Relaxed structures from a DFT study of one H2 molecule in hydrogenated amorphous silicon carbonitride (SiCN:H) with 21% H (modelled as Si46N32C26H28)

They can include metastable forms, forms that only their symmetry keeps from distorting, and reference structures, such as a clean host or a free molecule. Many lattices were held, and may come from another functional. Learned potentials proposed many of the starting structures, and made any amorphous part.

A cell of the film with one added H2 (26 C, 30 H, 32 N and 46 Si atoms), relaxed in r2SCAN+rVV10:
134
Lattice="10.6766 -0.1583 -0.1676 -0.1569 11.6929 0.0446 -0.16 0.0459 11.3852" pbc="T T T"
H 2.238 1.472 0.242
Si 6.6 5.184 0.19
H 1.887 7.653 0.208
Si 3.769 9.567 0.189
C 6.726 11.188 0.194
C 3.699 11.36 0.307
H 1.245 4.738 0.425
H 7.481 0.378 0.45
Si 4.747 3.001 0.484
N 5.659 6.68 0.462
H 1.441 11.124 0.799
H 10.553 7.013 1.252
C 9.505 7.339 1.27
H 7.032 3.119 1.368
C 6.203 3.841 1.365
Si 9.38 9.154 1.444
N 4.927 9.097 1.541
H 9.879 0.648 1.693
N 3.91 2.123 1.714
Si 6.186 10.337 1.815
Si 3.991 0.406 2.01
H 8.971 6.691 1.963
Si 5.017 7.402 1.956
H 2.643 8.08 1.989
Si 1.06 11.187 2.207
H 2.628 6.366 2.303
H 0.531 1.87 2.411
H 5.964 4.093 2.402
C 7.78 9.539 2.389
C 0.076 0.879 2.52
C 3.167 7.292 2.54
N 0.113 9.755 2.461
H 6.294 0.87 2.627
H 3.917 2.659 2.58
H 6.955 6.079 2.7
C 5.671 0.025 2.975
H 3.851 4.851 2.992
H 8.095 10.352 3.079
N 2.559 11.506 3.135
C 6.303 6.752 3.271
Si 7.413 8.277 3.714
H 1.401 4.388 3.814
Si 10.419 8.989 3.852
N 3.925 4.9 4.005
Si 10.279 0.421 4.095
H 8.586 1.962 4.102
H 3.185 2.088 4.244
H 0.978 8.416 4.241
H 3.494 2.763 4.32
N 9.084 7.889 4.256
N 8.697 0.991 4.398
Si 2.96 7.699 4.38
H 1.378 2.073 4.691
Si 5.248 5.87 4.665
N 10.004 10.418 4.677
H 6.224 1.995 4.803
Si 2.339 4.979 4.809
Si 2.993 11.181 4.817
N 6.487 9.147 4.901
Si 5.894 0.554 4.981
C 3.305 9.396 5.096
N 1.82 6.62 5.201
N 4.409 7.22 5.176
N 0.656 1.629 5.252
H 7.559 6.56 5.6
Si 4.943 8.744 5.598
N 4.308 0.443 5.739
Si 8.803 7.294 5.867
N 1.768 11.162 5.994
Si 8.664 0.867 6.129
H 9.495 3.009 6.137
H 2.098 3.021 6.213
C 7.112 -0.074 6.443
C 2.5 4.019 6.361
C 5.582 5.244 6.41
Si 10.004 9.874 6.351
Si 7.034 9.72 6.466
H 6.536 4.72 6.571
N 9.982 6.292 6.644
Si 0.892 7.107 6.592
N 0.667 8.836 6.609
Si 2.187 9.637 6.582
Si 1.069 0.717 6.668
N 8.832 2.497 6.722
C 8.577 8.852 6.937
C 10.089 -0.105 6.959
Si 4.306 3.993 7.045
H 7.726 6.02 7.304
C 5.579 8.852 7.345
Si 4.162 1 7.497
N 4.988 2.505 7.655
Si 5.604 6.879 7.712
Si 2.082 4.76 8.059
C 2.224 1.021 8.177
C 7.367 6.532 8.193
Si 6.992 0.335 8.299
C 1.481 6.499 8.257
C 2.815 9.556 8.326
Si 8.957 2.739 8.431
Si 10.267 6.01 8.408
N 3.673 4.581 8.476
Si 8.271 8.062 8.615
Si 4.631 9.819 8.614
Si 9.879 -0.066 8.754
N 9.16 4.466 8.767
C 5.057 11.62 8.778
N 7.4 1.981 8.866
N 10.164 1.618 9.103
Si 1.974 11.045 9.115
N 8.114 11.082 9.142
Si 5.881 2.717 9.246
Si 2.642 7.781 9.202
N 1.288 3.87 9.287
C 4.453 6.936 9.251
Si 1.179 2.155 9.4
Si 7.682 5.174 9.364
C 9.834 7.5 9.525
N 0.35 10.699 9.514
C 6.09 4.423 9.845
Si 4.418 5.168 9.816
C 7.325 8.411 10.24
N 4.732 9.341 10.298
Si 0.092 9.209 10.423
Si 5.577 7.857 10.458
Si 5.151 0.234 10.638
N 5.125 1.974 10.621
Si 7.791 10.177 10.593
C 1.945 8.538 10.914
N 1.662 2.221 11.037
Si 1.929 3.91 10.956
N 7.987 5.662 10.993
Si 8.649 7.219 10.979
N 3.599 4.354 11.172
N 9.423 9.816 11.241

A cell of the film with one added H2 (26 C, 30 H, 32 N and 46 Si atoms), relaxed in r2SCAN+rVV10:
134
Lattice="10.6766 -0.1583 -0.1676 -0.1569 11.6929 0.0446 -0.16 0.0459 11.3852" pbc="T T T"
Si 6.517 5.158 0.203
H 1.798 7.629 0.217
Si 3.682 9.546 0.203
C 6.64 11.16 0.203
H 2.145 1.433 0.256
C 3.616 11.34 0.333
H 1.153 4.702 0.44
H 7.395 0.351 0.46
Si 4.654 2.979 0.522
N 5.576 6.654 0.472
H 1.357 11.092 0.804
H 10.466 6.984 1.263
C 9.419 7.313 1.278
H 6.946 3.091 1.377
C 6.122 3.819 1.384
Si 9.294 9.127 1.451
N 4.839 9.069 1.554
H 9.781 0.607 1.701
N 3.824 2.113 1.779
Si 6.098 10.309 1.826
Si 3.903 0.388 2.035
H 8.883 6.665 1.97
Si 4.933 7.372 1.967
H 2.553 8.026 1.985
Si 0.973 11.16 2.211
H 2.556 6.316 2.317
H 0.43 1.842 2.406
H 5.896 4.071 2.424
C 7.695 9.511 2.398
C -0.017 0.849 2.52
C 3.084 7.25 2.546
N 0.03 9.726 2.466
H 6.209 0.844 2.633
H 3.867 2.636 2.659
H 6.873 6.051 2.707
C 5.587 0 2.987
H 3.779 4.806 3.005
H 8.011 10.323 3.089
N 2.464 11.487 3.147
C 6.22 6.721 3.28
H 8.602 4.256 3.364
Si 7.33 8.246 3.721
H 1.336 4.332 3.82
H 9.081 4.445 3.905
Si 10.34 8.956 3.857
N 3.86 4.827 4.019
Si 10.204 0.393 4.099
H 8.518 1.94 4.111
H 0.9 8.377 4.236
N 9.003 7.861 4.263
N 8.628 0.97 4.41
Si 2.872 7.668 4.384
H 1.365 1.972 4.679
Si 5.165 5.831 4.675
N 9.931 10.388 4.682
H 6.173 1.979 4.799
Si 2.273 4.924 4.814
Si 2.903 11.17 4.825
N 6.405 9.115 4.909
Si 5.805 0.549 4.98
C 3.227 9.375 5.1
N 0.603 1.595 5.241
N 1.742 6.573 5.204
N 4.323 7.187 5.173
H 7.475 6.535 5.609
Si 4.861 8.71 5.6
N 4.201 0.485 5.717
Si 8.72 7.267 5.874
N 1.691 11.131 6.014
Si 8.576 0.839 6.136
H 9.392 2.992 6.149
H 2.039 2.973 6.206
C 2.429 3.974 6.37
C 5.498 5.222 6.425
Si 9.924 9.844 6.356
Si 6.947 9.694 6.473
C 6.861 11.595 6.492
H 6.453 4.698 6.586
N 9.896 6.26 6.648
Si 0.81 7.068 6.592
N 0.586 8.799 6.606
Si 2.107 9.602 6.586
Si 0.986 0.69 6.674
N 8.745 2.466 6.739
C 8.494 8.827 6.944
C 9.847 11.562 7.007
Si 4.227 3.967 7.059
H 7.64 5.994 7.314
C 5.492 8.825 7.352
Si 4.069 0.988 7.504
N 4.906 2.482 7.679
Si 5.519 6.851 7.724
Si 1.997 4.721 8.068
C 2.135 0.995 8.186
C 7.282 6.506 8.203
Si 6.9 0.31 8.307
C 1.395 6.463 8.262
C 2.729 9.521 8.333
Si 8.869 2.709 8.447
Si 10.181 5.981 8.414
N 3.589 4.555 8.49
Si 8.185 8.036 8.623
Si 4.543 9.792 8.624
Si 9.79 -0.095 8.759
N 9.074 4.437 8.778
C 4.964 11.596 8.786
N 7.311 1.953 8.886
N 10.077 1.587 9.117
Si 1.884 11.012 9.11
N 8.025 11.054 9.146
Si 2.555 7.749 9.211
Si 5.793 2.69 9.273
N 1.204 3.837 9.301
C 4.367 6.909 9.264
Si 1.091 2.123 9.414
Si 7.596 5.147 9.375
C 9.748 7.472 9.532
N 0.261 10.668 9.515
Si 4.33 5.141 9.833
C 6.004 4.397 9.862
C 7.239 8.384 10.248
N 4.645 9.319 10.31
Si 0.006 9.181 10.43
Si 5.49 7.832 10.47
Si 7.705 10.151 10.601
Si 5.061 0.21 10.654
N 5.035 1.952 10.653
C 1.858 8.512 10.922
Si 1.842 3.879 10.971
N 7.904 5.634 11.004
Si 8.564 7.192 10.986
N 1.581 2.189 11.05
N 3.511 4.327 11.192
N 9.338 9.791 11.247

A cell of the film with one added H2 (26 C, 30 H, 32 N and 46 Si atoms), relaxed in r2SCAN+rVV10:
134
Lattice="11.1336 0.1343 0.0898 0.134 11.1444 -0.0813 0.0886 -0.0813 11.3627" pbc="T T T"
H 3.136 3.078 0.036
H 1.546 4.657 0.21
C 9.53 6.238 0.207
H 4.326 6.586 0.224
H 1.166 1.542 0.266
H 8.785 1.616 0.35
H 10.247 5.45 0.46
Si 7.767 5.88 0.465
C 10.943 10.116 0.515
C 4.805 10.615 0.48
Si 1.56 10.291 0.611
H 1.551 4.294 0.868
N 6.994 7.414 0.856
C 1.645 0.92 1.03
Si 3.509 1.032 1.006
Si 6.253 3.475 1.03
C 8.249 10.246 1.041
C 9.686 7.534 1.055
Si 6.671 11.166 1.125
Si 4.105 8.831 1.248
N 7.609 4.495 1.523
N 6.424 1.815 1.561
Si 8.028 8.527 1.634
H 4.933 5.32 1.854
Si 9.844 10.605 1.884
H 1.032 6.24 1.972
C 2.464 9.39 1.987
H 3.95 3.897 2.125
C 4.98 4.268 2.183
N 10.262 0.974 2.699
Si 0.928 1.222 2.717
Si 10.104 7.233 2.731
N 4.816 8.213 2.737
N 6.313 10.852 2.723
C 3.779 1.276 2.818
N 0.493 6.342 2.829
Si 5.57 1.245 3.018
Si 8.429 4.56 3.15
N 10.457 9.094 3.161
N 1.588 2.917 3.288
N 9.886 3.688 3.35
Si 3.259 10.685 3.307
N 8.829 6.241 3.434
Si 1.134 9.246 3.391
Si 5.871 9.438 3.453
C 7.543 8.646 3.603
C 1.499 10.973 3.843
Si 9.744 2.024 3.953
Si 5.506 4.513 4.023
N 3.013 6.124 4.074
H 10.098 9.329 4.099
H 8.142 9.435 4.072
Si 3.07 2.45 4.151
Si 0.305 3.727 4.231
Si 4.32 7.261 4.157
Si 1.366 6.533 4.275
C 5.822 6.296 4.448
Si 7.569 6.995 4.408
C 4.534 10.174 4.519
C 7.208 3.953 4.577
N 5.781 1.527 4.665
N 1.291 8.194 4.77
N 11.058 2.399 5.079
N 8.685 1.423 5.202
C 4.19 3.756 5.204
Si 7.164 2.213 5.367
Si 4.529 0.621 5.503
N 2.905 1.361 5.521
Si 2.916 5.044 5.481
C 0.948 5.138 5.475
H 5.759 6.147 5.54
Si 1.47 0.287 5.674
H 9.868 4.538 5.92
N 8.091 6.547 6.029
C 3.919 7.907 6.023
H 6.422 8.9 6.095
Si 4.995 9.368 6.102
Si 7.695 4.836 6.255
Si 2.154 8.484 6.289
Si 10.008 2.011 6.375
C 9.25 3.881 6.538
N 11.126 0.585 6.627
N 2.302 10.158 6.633
H 4.247 7.094 6.675
H 3.192 5.594 6.829
H 7.657 7.102 6.771
N 6.457 2.174 6.994
Si 5.248 3.453 7.041
H 10.061 9.236 6.955
C 5.021 10.997 7.032
Si 0.596 5.792 7.425
H 8.761 11.109 7.442
N 6.379 4.724 7.504
C 1.082 7.648 7.638
Si 6.282 0.715 7.944
Si 3.35 10.841 7.867
H 2.366 2.025 8.028
H 1.623 4.971 8.13
Si 0.358 0.654 8.172
Si 9.676 3.958 8.245
Si 10.784 8.996 8.232
N 10.278 2.184 8.278
C 7.995 0.179 8.401
N 4.338 3.122 8.479
H 1.739 7.571 8.527
C 2.104 1.109 8.563
H 3.526 3.722 8.624
N 10.318 5.522 8.6
N 3.937 9.795 9.103
N 11.139 10.551 9.05
Si 8.777 1.801 9.228
N 8.32 3.488 9.176
Si 6.906 4.485 9.273
C 9.624 8.318 9.536
N 5.638 0.864 9.587
H 2.266 1.296 9.628
Si 9.283 6.511 9.696
H 3.231 9.391 9.713
Si 8.341 9.827 9.662
N 6.68 9.233 9.949
Si 4.961 2.411 9.968
C 7.377 6.098 9.964
Si 5.286 10.38 10.057
H 3.797 7.603 10.354
Si 10.152 10.868 10.512
N 6.06 3.589 10.601
Si 6.367 7.614 10.643
H 2.264 9.783 10.718
H 0.835 7.534 10.779
C 9.555 1.491 10.859
H 10.317 2.267 11.001
N 3.815 2.191 11.197
C 4.528 7.515 11.164
Si 10.682 8.372 11.191

A cell of the film with one added H2 (26 C, 30 H, 32 N and 46 Si atoms), relaxed in r2SCAN+rVV10:
134
Lattice="11.1336 0.1343 0.0898 0.134 11.1444 -0.0813 0.0886 -0.0813 11.3627" pbc="T T T"
H 3.121 3.073 0.019
H 1.44 4.576 0.101
C 9.504 6.218 0.137
H 4.314 6.578 0.209
H 1.123 1.531 0.275
H 10.216 5.422 0.376
Si 7.741 5.869 0.404
H 8.548 1.4 0.504
C 10.937 10.063 0.472
C 4.783 10.602 0.462
Si 1.54 10.28 0.6
H 1.513 4.266 0.782
N 6.964 7.387 0.83
C 1.618 0.906 1.029
Si 3.48 1.022 0.986
Si 6.232 3.46 1.008
C 9.671 7.501 1.002
C 8.215 10.188 1.023
Si 6.647 11.128 1.105
Si 4.083 8.822 1.247
N 6.403 1.793 1.545
N 7.582 4.493 1.475
Si 8 8.484 1.621
Si 9.824 10.539 1.822
H 4.949 5.315 1.851
H 1.043 6.242 1.939
C 2.441 9.388 1.991
H 3.949 3.911 2.147
C 4.987 4.264 2.189
N 10.238 0.917 2.57
Si 0.897 1.209 2.739
Si 10.102 7.209 2.676
N 4.802 8.199 2.736
N 6.296 10.828 2.709
C 3.752 1.25 2.8
N 0.492 6.315 2.793
Si 5.538 1.218 2.985
Si 8.405 4.578 3.073
N 10.444 9.064 3.118
N 1.643 2.958 3.216
N 9.867 3.709 3.179
Si 3.227 10.675 3.312
N 8.817 6.239 3.387
Si 1.112 9.237 3.384
Si 5.855 9.421 3.453
C 7.531 8.629 3.614
Si 9.661 2.029 3.698
C 1.46 10.96 3.875
Si 5.521 4.52 4.029
H 10.06 9.287 4.048
H 8.135 9.432 4.049
Si 3.081 2.461 4.115
Si 0.299 3.721 4.086
N 3.01 6.118 4.067
Si 1.358 6.516 4.249
Si 4.317 7.254 4.166
Si 7.588 6.973 4.416
C 5.831 6.299 4.478
C 4.512 10.167 4.516
N 5.742 1.52 4.625
C 7.239 3.938 4.55
N 11.021 2.304 4.759
N 1.266 8.176 4.752
N 8.65 1.417 5.007
C 4.204 3.758 5.194
Si 7.134 2.187 5.293
C 0.924 5.101 5.423
Si 4.51 0.617 5.491
N 2.894 1.382 5.501
Si 2.9 5.023 5.46
H 5.779 6.143 5.571
Si 1.461 0.338 5.698
H 10.046 4.364 6.025
N 8.19 6.451 5.998
C 3.891 7.919 6.02
Si 9.989 1.992 6.069
H 6.408 8.878 6.097
Si 4.988 9.365 6.1
Si 7.783 4.745 6.233
Si 2.124 8.497 6.27
C 9.366 3.714 6.59
N 2.233 10.181 6.639
N 11.164 0.889 6.718
H 4.195 7.105 6.685
H 3.149 5.585 6.809
H 7.836 6.996 6.788
N 6.475 2.151 6.936
H 10.127 9.363 6.916
Si 5.279 3.445 7.008
C 5.015 10.999 7.02
Si 0.549 5.804 7.394
N 6.446 4.687 7.462
H 8.814 11.182 7.475
C 1.057 7.665 7.614
Si 6.3 0.721 7.933
Si 3.334 10.842 7.862
H 2.43 2.033 8.041
H 1.58 4.983 8.094
Si 10.797 9.075 8.218
Si 0.351 0.838 8.305
Si 9.773 3.853 8.342
C 8.024 0.23 8.42
N 4.371 3.138 8.451
N 10.266 5.519 8.528
H 1.719 7.563 8.496
C 2.155 1.124 8.58
H 3.554 3.736 8.578
N 10.439 2.299 8.807
N 11.113 10.639 9.048
N 3.924 9.776 9.08
N 8.327 3.505 9.206
Si 6.913 4.478 9.248
Si 8.808 1.84 9.391
C 9.611 8.328 9.47
N 5.62 0.86 9.568
H 2.362 1.309 9.637
Si 9.254 6.515 9.624
Si 8.328 9.827 9.635
H 3.216 9.379 9.693
C 7.341 6.112 9.916
N 6.663 9.232 9.921
Si 4.956 2.41 9.953
Si 5.27 10.374 10.035
H 3.761 7.599 10.355
Si 10.106 10.866 10.529
N 6.05 3.588 10.586
Si 6.339 7.615 10.616
H 0.806 7.482 10.713
H 2.277 9.772 10.723
C 9.366 1.423 11.072
Si 10.665 8.338 11.131
N 3.812 2.192 11.19
C 4.502 7.512 11.156
H 10.078 2.207 11.345

A cell of the film with one added H2 (26 C, 30 H, 32 N and 46 Si atoms), relaxed in r2SCAN+rVV10:
134
Lattice="11.1336 0.1343 0.0898 0.134 11.1444 -0.0813 0.0886 -0.0813 11.3627" pbc="T T T"
H 3.147 3.099 0.026
C 9.523 6.239 0.133
H 1.525 4.652 0.151
H 4.329 6.6 0.208
H 1.141 1.553 0.274
H 10.236 5.443 0.371
Si 7.759 5.89 0.401
H 8.566 1.421 0.5
C 10.955 10.084 0.468
C 4.801 10.624 0.458
Si 1.558 10.301 0.597
H 1.543 4.301 0.815
N 6.983 7.408 0.826
C 1.636 0.928 1.028
Si 3.498 1.043 0.983
Si 6.25 3.481 1.005
C 9.69 7.522 0.998
C 8.233 10.209 1.02
Si 6.665 11.149 1.102
Si 4.101 8.844 1.243
N 6.421 1.814 1.542
N 7.599 4.514 1.471
Si 8.018 8.505 1.617
H 4.967 5.336 1.847
Si 9.842 10.559 1.818
H 1.059 6.255 1.935
C 2.459 9.41 1.987
H 3.968 3.932 2.145
C 5.005 4.285 2.186
N 10.255 0.937 2.566
Si 0.914 1.23 2.737
Si 10.121 7.231 2.672
N 4.82 8.22 2.732
N 6.314 10.848 2.705
C 3.771 1.271 2.796
N 0.51 6.338 2.789
Si 5.556 1.239 2.981
Si 8.422 4.599 3.068
N 10.462 9.085 3.114
N 1.661 2.98 3.211
N 9.885 3.731 3.175
Si 3.244 10.696 3.308
N 8.835 6.261 3.383
Si 1.13 9.257 3.381
Si 5.873 9.442 3.45
C 7.549 8.65 3.611
Si 9.678 2.05 3.693
C 1.478 10.98 3.872
Si 5.539 4.541 4.025
H 10.077 9.308 4.044
H 8.153 9.454 4.046
Si 3.1 2.482 4.111
Si 0.317 3.741 4.082
N 3.029 6.139 4.063
Si 1.376 6.537 4.245
Si 4.335 7.275 4.162
Si 7.606 6.994 4.413
C 7.257 3.959 4.546
C 5.85 6.32 4.475
C 4.53 10.188 4.512
N 5.76 1.541 4.622
N 1.284 8.196 4.749
N 11.039 2.324 4.753
N 8.668 1.438 5.002
C 4.222 3.779 5.19
Si 7.152 2.209 5.289
C 0.942 5.122 5.419
Si 4.528 0.639 5.487
N 2.912 1.403 5.497
Si 2.918 5.044 5.456
H 5.798 6.164 5.568
Si 1.48 0.358 5.695
H 10.064 4.386 6.021
N 8.209 6.472 5.994
C 3.909 7.94 6.016
Si 10.008 2.013 6.063
H 6.426 8.899 6.094
Si 5.005 9.387 6.097
Si 7.801 4.766 6.229
Si 2.142 8.517 6.266
C 9.384 3.735 6.585
N 2.25 10.202 6.636
N 11.182 0.91 6.713
H 4.213 7.126 6.681
H 3.167 5.606 6.805
H 7.856 7.018 6.784
N 6.493 2.173 6.932
H 10.144 9.383 6.912
Si 5.296 3.466 7.004
C 5.032 11.02 7.017
Si 0.567 5.824 7.39
N 6.464 4.708 7.457
H 8.696 0.058 7.55
C 1.075 7.685 7.61
Si 6.317 0.742 7.929
Si 3.351 10.864 7.859
H 2.446 2.055 8.041
H 1.598 5.003 8.089
Si 10.815 9.095 8.214
Si 0.368 0.857 8.3
Si 9.789 3.873 8.337
C 8.04 0.25 8.415
N 4.388 3.159 8.447
N 10.284 5.539 8.523
H 1.736 7.583 8.493
C 2.171 1.145 8.577
H 3.57 3.755 8.573
N 10.454 2.318 8.8
N 11.13 10.659 9.043
N 3.941 9.798 9.076
N 8.343 3.525 9.2
Si 6.93 4.499 9.244
Si 8.824 1.86 9.386
C 9.629 8.348 9.466
N 5.638 0.882 9.564
H 2.376 1.328 9.635
Si 9.271 6.535 9.62
Si 8.346 9.848 9.63
H 3.234 9.399 9.69
Si 4.972 2.432 9.949
C 7.359 6.133 9.912
N 6.68 9.254 9.918
Si 5.287 10.395 10.031
H 3.779 7.621 10.352
Si 10.123 10.886 10.524
N 6.066 3.609 10.582
Si 6.357 7.636 10.613
H 0.825 7.504 10.708
H 2.296 9.793 10.72
C 9.384 1.444 11.066
Si 10.683 8.359 11.127
N 3.829 2.214 11.187
C 4.52 7.534 11.154
H 10.095 2.228 11.34

A cell of the film with one added H2 (26 C, 30 H, 32 N and 46 Si atoms), relaxed in r2SCAN+rVV10:
134
Lattice="11.1336 0.1343 0.0898 0.134 11.1444 -0.0813 0.0886 -0.0813 11.3627" pbc="T T T"
H 3.144 3.096 0.053
C 9.519 6.223 0.148
H 4.307 6.603 0.231
H 1.132 1.541 0.295
H 10.239 5.431 0.384
Si 7.755 5.874 0.418
H 8.56 1.404 0.518
C 10.948 10.069 0.485
C 4.793 10.616 0.48
Si 1.551 10.289 0.616
N 6.978 7.389 0.849
C 1.627 0.915 1.047
Si 3.488 1.034 1.003
Si 6.242 3.467 1.023
C 9.684 7.508 1.012
C 8.224 10.194 1.036
Si 6.657 11.138 1.122
Si 4.098 8.842 1.276
N 7.593 4.499 1.488
N 6.413 1.802 1.561
Si 8.011 8.49 1.637
Si 9.835 10.544 1.834
H 4.963 5.324 1.865
H 1.054 6.24 1.943
C 2.452 9.399 2.008
H 3.959 3.923 2.163
C 4.998 4.274 2.203
N 10.247 0.921 2.583
Si 10.114 7.216 2.686
N 6.311 10.838 2.727
Si 0.906 1.218 2.756
C 3.763 1.26 2.816
N 0.503 6.321 2.796
N 4.816 8.214 2.759
Si 5.549 1.227 3.001
Si 8.415 4.585 3.085
N 10.456 9.07 3.128
N 1.653 2.964 3.229
N 9.874 3.714 3.189
Si 3.236 10.685 3.33
N 8.828 6.247 3.398
Si 1.122 9.246 3.398
Si 5.87 9.434 3.475
C 7.545 8.637 3.631
Si 9.668 2.034 3.709
C 1.47 10.967 3.892
Si 5.531 4.527 4.043
Si 3.09 2.468 4.13
Si 0.307 3.727 4.093
N 3.021 6.126 4.071
H 10.07 9.292 4.058
H 8.151 9.439 4.067
Si 4.327 7.262 4.178
Si 1.367 6.523 4.253
Si 7.599 6.979 4.429
C 5.842 6.306 4.491
C 4.523 10.181 4.532
N 5.751 1.53 4.642
C 7.249 3.944 4.564
N 11.029 2.31 4.768
N 1.273 8.181 4.763
N 8.66 1.422 5.019
C 4.213 3.766 5.207
Si 7.145 2.194 5.307
C 0.929 5.107 5.424
Si 4.52 0.628 5.509
N 2.904 1.391 5.518
Si 2.905 5.03 5.462
H 5.79 6.15 5.584
Si 1.472 0.345 5.714
H 10.056 4.37 6.038
N 8.2 6.457 6.011
C 3.899 7.928 6.023
Si 10 1.998 6.079
H 6.416 8.884 6.115
Si 4.996 9.373 6.115
Si 7.794 4.75 6.245
Si 2.133 8.502 6.279
C 9.375 3.718 6.602
N 11.175 0.898 6.731
H 4.199 7.109 6.682
N 2.242 10.187 6.653
H 3.137 5.603 6.802
H 7.85 7.003 6.802
H 10.133 9.37 6.928
N 6.489 2.156 6.95
Si 5.289 3.446 7.019
C 5.024 11.006 7.037
Si 0.557 5.809 7.398
N 6.456 4.691 7.476
H 8.822 11.187 7.491
C 1.065 7.67 7.622
Si 3.343 10.848 7.878
Si 6.309 0.727 7.95
H 2.44 2.04 8.063
H 1.588 4.985 8.093
Si 10.805 9.081 8.228
Si 0.36 0.843 8.317
C 8.032 0.235 8.438
Si 9.782 3.859 8.354
N 4.38 3.13 8.459
N 10.274 5.525 8.536
H 4.553 6.054 8.535
H 1.724 7.568 8.508
C 2.162 1.128 8.596
H 3.572 3.74 8.589
N 10.447 2.304 8.819
H 3.937 6.223 8.922
N 3.934 9.784 9.096
N 11.122 10.644 9.059
N 8.338 3.511 9.22
Si 6.926 4.483 9.266
Si 8.818 1.846 9.405
C 9.621 8.334 9.482
N 5.63 0.867 9.586
Si 9.263 6.521 9.635
H 2.366 1.309 9.655
H 3.224 9.387 9.707
Si 8.338 9.834 9.652
C 7.35 6.12 9.932
N 6.672 9.239 9.94
Si 4.963 2.417 9.966
Si 5.278 10.382 10.053
H 3.769 7.66 10.406
Si 10.119 10.872 10.541
N 6.057 3.594 10.599
Si 6.348 7.624 10.639
H 0.819 7.491 10.723
H 2.289 9.783 10.74
C 9.378 1.429 11.085
Si 10.677 8.346 11.142
N 3.817 2.206 11.207
C 4.513 7.542 11.196
H 10.088 2.212 11.36

A cell of the film with one added H2 (26 C, 30 H, 32 N and 46 Si atoms), relaxed in r2SCAN+rVV10:
134
Lattice="11.1336 0.1343 0.0898 0.134 11.1444 -0.0813 0.0886 -0.0813 11.3627" pbc="T T T"
H 3.107 3.046 0.044
C 9.512 6.214 0.138
H 4.317 6.566 0.197
H 1.121 1.425 0.345
H 10.228 5.416 0.367
Si 7.748 5.871 0.413
C 10.974 10.049 0.447
H 8.572 1.396 0.509
C 4.799 10.591 0.489
Si 1.589 10.183 0.671
N 6.98 7.392 0.841
Si 3.497 0.999 1.012
Si 6.239 3.461 1.025
C 9.687 7.492 1.01
C 8.24 10.182 1.027
C 1.647 0.826 1.096
Si 6.67 11.122 1.123
Si 4.098 8.8 1.283
N 7.584 4.499 1.484
N 6.415 1.792 1.558
Si 8.019 8.482 1.635
Si 9.858 10.526 1.808
H 4.953 5.314 1.862
H 1.072 6.243 1.968
C 2.473 9.334 2.094
H 3.954 3.911 2.164
C 4.992 4.265 2.205
N 10.259 0.901 2.564
Si 10.119 7.202 2.684
N 6.328 10.826 2.729
Si 0.912 1.183 2.782
C 3.773 1.234 2.818
N 0.507 6.305 2.815
N 4.843 8.188 2.763
Si 5.556 1.211 2.998
Si 8.412 4.581 3.078
N 10.469 9.055 3.117
N 1.664 2.949 3.218
N 9.874 3.71 3.157
N 8.829 6.238 3.398
Si 1.127 9.218 3.432
Si 3.239 10.656 3.355
Si 5.883 9.419 3.475
C 7.558 8.629 3.635
Si 9.663 2.029 3.667
C 1.468 10.942 3.906
Si 5.527 4.525 4.044
H 10.063 9.289 4.035
Si 3.099 2.454 4.117
Si 0.312 3.72 4.07
N 3.021 6.129 4.096
H 8.164 9.431 4.07
Si 4.332 7.261 4.198
Si 1.365 6.513 4.279
Si 7.604 6.973 4.433
C 5.844 6.302 4.506
C 4.543 10.16 4.542
N 5.751 1.525 4.637
C 7.246 3.943 4.557
N 11.023 2.302 4.731
N 1.253 8.164 4.804
N 8.649 1.421 4.976
C 4.212 3.756 5.208
Si 7.143 2.194 5.296
C 0.933 5.089 5.436
Si 4.529 0.616 5.501
N 2.907 1.366 5.49
Si 2.909 5.02 5.478
H 5.796 6.137 5.598
Si 1.466 0.327 5.708
Si 9.982 1.99 6.034
H 10.048 4.362 6.024
N 8.207 6.448 6.012
C 3.899 7.926 6.056
H 6.423 8.875 6.143
Si 5.004 9.368 6.134
Si 7.789 4.745 6.239
Si 2.13 8.498 6.308
C 9.367 3.706 6.582
N 11.135 0.873 6.681
H 4.197 7.107 6.718
N 2.233 10.19 6.669
H 3.154 5.578 6.829
H 7.857 6.995 6.803
N 6.495 2.156 6.943
H 10.105 9.329 6.896
Si 5.289 3.444 7.018
C 5.027 11.01 7.038
Si 0.549 5.799 7.405
N 6.452 4.689 7.471
H 8.815 11.181 7.479
H 2.327 2.047 7.645
C 1.053 7.663 7.637
Si 3.339 10.905 7.861
Si 6.31 0.731 7.95
H 1.577 4.984 8.114
Si 10.779 9.067 8.201
Si 0.33 0.863 8.255
Si 9.76 3.852 8.335
C 8.028 0.228 8.427
C 2.145 1.271 8.393
N 4.387 3.129 8.461
H 3.491 3.607 8.536
N 10.255 5.516 8.524
H 1.691 7.566 8.538
N 10.428 2.303 8.796
N 11.087 10.653 9
N 3.881 9.876 9.129
N 8.32 3.504 9.213
Si 6.909 4.48 9.261
H 2.39 1.698 9.364
Si 8.806 1.839 9.395
C 9.604 8.327 9.469
N 5.648 0.87 9.596
Si 9.25 6.512 9.625
Si 8.328 9.826 9.639
H 3.175 9.496 9.76
C 7.341 6.114 9.928
N 6.658 9.236 9.927
Si 4.956 2.41 9.971
H 1.585 10.865 9.97
Si 5.273 10.392 10.058
H 2.008 0.141 10.3
H 3.777 7.626 10.371
Si 10.118 10.862 10.518
N 6.043 3.591 10.606
Si 6.344 7.62 10.632
H 0.791 7.444 10.696
H 2.389 9.342 10.983
C 9.384 1.419 11.07
Si 10.669 8.323 11.124
N 3.785 2.162 11.185
C 4.513 7.51 11.173
H 10.099 2.201 11.339
